Relaxed surfaces of SiS2 (I-42d)

Miller indices refer to the conventional cell with roughly a = 18.5 Å, c = 14.9 Å. A slab's termination, or an adsorbate's site, needn't be the most stable one. Unless it was free, the lattice is the bulk crystal's, which may come from another functional.

A (100) slab (48 S and 24 Si atoms), relaxed in r2SCAN with the first 42 atoms held:
72
Lattice="14.4239 0 0 0 18.4695 0 0 0 33.129" pbc="T T F"
S 0.179 1.847 11.192
S 10.639 7.388 11.192
Si 1.803 0.692 11.947
Si 9.015 8.542 11.947
S 3.427 1.847 12.702
S 7.391 7.388 12.702
S 9.455 9.702 13.692
S 1.363 18.003 13.692
Si 3.036 0.634 14.417
Si 7.782 8.601 14.417
S 7.033 13.097 14.717
S 3.785 14.607 14.717
S 5.993 9.704 14.77
S 4.825 18 14.77
Si 6.642 11.382 15.931
Si 5.409 13.852 15.872
Si 4.176 16.322 15.931
S 2.387 1.794 16.095
S 5.849 2.872 16.098
S 4.969 6.362 16.098
S 8.431 7.441 16.095
S 8.431 11.029 17.034
S 4.969 12.107 17.031
S 5.849 15.597 17.031
S 2.387 16.675 17.034
Si 4.176 2.147 17.198
Si 6.642 7.088 17.198
Si 5.409 4.617 17.257
S 4.825 0.47 18.359
S 3.785 3.863 18.412
S 7.033 5.372 18.412
S 5.993 8.765 18.359
Si 7.782 9.869 18.712
Si 3.036 17.836 18.712
S 1.363 0.467 19.437
S 9.455 8.768 19.437
S 7.391 11.082 20.427
S 3.427 16.622 20.427
Si 9.015 9.927 21.182
Si 1.803 17.777 21.182
S 10.639 11.082 21.937
S 0.179 16.622 21.937
S 13.341 12.031 7.245
S 11.9 15.674 7.245
S 10.905 9.484 7.809
S 14.337 18.22 7.809
Si 12.621 13.852 8.151
Si 11.946 11.182 8.619
Si 13.296 16.522 8.619
S 10.93 13.001 9.13
S 14.312 14.703 9.13
Si 0.091 0.092 9.93
Si 10.726 9.143 9.93
S 8.75 9.877 10.332
S 2.068 17.828 10.332
S 12.463 10.263 10.488
S 12.779 17.441 10.488
S 12.779 1.028 22.641
S 12.463 8.207 22.641
S 2.068 0.642 22.797
S 8.75 8.593 22.797
Si 10.726 9.326 23.199
Si 0.091 18.378 23.199
S 14.312 3.766 23.999
S 10.93 5.469 23.999
Si 13.296 1.947 24.51
Si 11.946 7.287 24.51
Si 12.621 4.617 24.978
S 14.337 0.249 25.32
S 10.905 8.985 25.32
S 11.9 2.796 25.884
S 13.341 6.439 25.884

A (211) slab (48 S and 24 Si atoms), relaxed in r2SCAN with the first 33 atoms held:
72
Lattice="14.9189 0 0 4.46 23.0061 0 0 0 28.6919" pbc="T T F"
S 16.567 17.09 11.458
S 11.768 1.643 11.576
Si 1.997 0.979 11.885
S 11.958 13.175 11.932
S 15.15 2.16 12.055
S 3.621 2.287 12.356
S 15.931 20.462 12.486
Si 13.96 13.516 12.598
Si 17.933 21.206 12.568
Si 16.964 18.637 12.868
S 4.055 19.372 12.872
S 6.451 22.233 13.114
S 13.997 15.516 13.333
Si 16.067 16.054 13.26
S 17.396 14.392 13.364
S 14.594 12.055 14.028
S 17.97 22.603 14.176
S 16.388 17.624 14.664
Si 5.121 22.726 14.705
Si 17.403 13.866 15.439
S 3.06 11.822 15.598
S 0.982 1.591 15.673
Si 14.194 12.97 15.91
S 6.612 12.248 16.051
S 12.254 13.813 16.169
S 5.621 21.41 16.313
S 15.636 14.444 16.482
S 4.107 14.771 16.494
Si 4.645 12.721 16.721
S 10.52 10.795 17.086
Si 1.558 0.272 17.258
S 14.072 11.371 17.323
Si 12.105 12.165 17.527
S 7.497 2.945 7.392
Si 12.029 12.469 7.463
S 12.431 14.307 8.557
S 9.945 0.948 8.742
Si 9.07 2.899 8.842
S 13.568 1.756 8.855
S 10.869 4.037 8.904
S 12.625 11.121 9.068
Si 6.413 2.729 9.227
S 4.481 3.608 9.252
Si 11.573 2.094 9.485
S 2.459 0.507 9.861
S 5.89 0.751 9.852
Si 12.996 12.944 10.08
Si 4.101 1.788 10.327
S 7.914 3.456 10.55
S 18.574 22.017 10.703
S 15.011 13.171 10.779
Si 13.707 1.095 10.895
S 3.617 0.747 17.603
S 7.356 9.463 17.811
Si 6.784 11.52 18.033
S 5.462 4.664 18.62
S 4.816 11.97 18.729
Si 9.886 11.457 19.04
S 8.188 12.722 19.094
S 0.863 0.622 19.25
Si 2.733 1.702 19.282
S 2.215 3.779 19.3
S 11.592 12.643 19.538
Si 6.966 8.649 19.757
S 4.907 8.141 19.95
S 7.82 6.713 20.037
Si 4.179 3.867 20.14
Si 5.751 6.172 20.092
S 9.668 9.932 20.582
S 4.294 1.812 20.749
S 7.693 10.034 21.215
S 4.737 5.189 21.714

A (101) slab (24 S and 12 Si atoms), relaxed in r2SCAN with the first 9 atoms held:
36
Lattice="14.9189 0 0 3.4863 14.5058 0 0 0 24.5672" pbc="T T F"
S 12.28 12.03 10.346
Si 14.258 2.213 10.893
S 15.832 11.883 10.952
S 1.409 1.709 11.095
S 12.928 0.716 11.623
S 13.758 4.003 11.948
S 4.298 12.861 12.202
Si 1.446 0.333 12.722
S 3.448 0.366 13.47
S 11.239 7.335 7.128
S 7.258 10.436 7.132
S 10.682 10.775 7.506
S 9.245 7.576 7.652
Si 8.983 9.675 8.144
S 14.064 10.4 8.189
S 14.8 13.945 8.68
S 13.793 2.869 8.913
S 18.197 13.692 8.895
Si 12.105 10.358 9.042
S 14.024 6.369 9.09
Si 11.974 6.969 9.104
Si 6.746 11.043 9.117
S 6.66 13.166 9.439
Si 14.246 12.065 9.53
S 4.762 10.55 9.728
Si 13.173 4.619 9.988
S 11.121 5.238 10.004
Si 4.704 12.657 10.115
Si 16.414 13.731 10.073
S 8.327 10.042 10.152
S 11.611 8.701 10.313
S 0.392 0.925 14.474
Si 2.405 1.059 15.201
S 2.973 2.985 15.88
S 6.255 14.453 16.966
Si 3.366 1.901 17.726
